Relaxed crystal structures

CdSn4Te5 (I4/m), relaxed in r2SCAN:
{"group": "I4/m", "cell": {"a": 9.964, "c": 6.327}, "sites": [["Cd", "2a", 0, 0, 0], ["Sn", "8h", 0.2015, 0.4002, 0], ["Te", "2b", 0, 0, 0.5], ["Te", "8h", 0.2931, 0.0963, 0]]}

AgSn3SbTe5 (R3m), relaxed in r2SCAN:
{"group": "R3m", "cell": {"a": 4.431, "c": 54.761}, "sites": [["Ag", "3a", 0, 0, 0], ["Sb", "3a", 0, 0, 0.3949], ["Sn", "3a", 0, 0, 0.7984], ["Sn", "3a", 0, 0, 0.2018], ["Sn", "3a", 0, 0, 0.6045], ["Te", "3a", 0, 0, 0.6953], ["Te", "3a", 0, 0, 0.0932], ["Te", "3a", 0, 0, 0.4957], ["Te", "3a", 0, 0, 0.8988], ["Te", "3a", 0, 0, 0.3019]]}

BaSn4Te5 (I4/mmm), relaxed in r2SCAN:
{"group": "I4/mmm", "cell": {"a": 4.628, "c": 32.798}, "sites": [["Ba", "2a", 0, 0, 0], ["Te", "2b", 0, 0, 0.5], ["Te", "4e", 0, 0, 0.1062], ["Sn", "4e", 0, 0, 0.2002], ["Te", "4e", 0, 0, 0.3003], ["Sn", "4e", 0, 0, 0.3956]]}

RbSn3SbTe5 (Cm), relaxed in r2SCAN:
{"group": "Im", "cell": {"a": 10.931, "b": 6.441, "c": 10.32, "beta": 93.49}, "sites": [["Rb", "2a", 0, 0, 0], ["Te", "2a", 0.4342, 0, 0.5363], ["Sb", "2a", 0.1989, 0, 0.4062], ["Sn", "2a", 0.8233, 0, 0.6012], ["Sn", "2a", 0.5955, 0, 0.1904], ["Sn", "2a", 0.3815, 0, 0.814], ["Te", "2a", 0.3021, 0, 0.1426], ["Te", "2a", 0.6555, 0, 0.9084], ["Te", "2a", 0.8668, 0, 0.3236], ["Te", "2a", 0.0887, 0, 0.6795]]}

KSn3SbTe5 (Cm), relaxed in r2SCAN:
{"group": "Im", "cell": {"a": 10.501, "b": 6.41, "c": 10.246, "beta": 91.32}, "sites": [["K", "2a", 0, 0, 0], ["Te", "2a", 0.4698, 0, 0.5113], ["Sb", "2a", 0.2169, 0, 0.3969], ["Sn", "2a", 0.8274, 0, 0.5958], ["Sn", "2a", 0.6049, 0, 0.1911], ["Sn", "2a", 0.3994, 0, 0.793], ["Te", "2a", 0.3051, 0, 0.1252], ["Te", "2a", 0.6758, 0, 0.9024], ["Te", "2a", 0.8853, 0, 0.3151], ["Te", "2a", 0.0981, 0, 0.6844]]}

BaSn4Te5 (I4/m), relaxed in r2SCAN:
{"group": "I4/m", "cell": {"a": 10.345, "c": 6.544}, "sites": [["Ba", "2a", 0, 0, 0], ["Sn", "8h", 0.1972, 0.4013, 0], ["Te", "2b", 0, 0, 0.5], ["Te", "8h", 0.3152, 0.1032, 0]]}
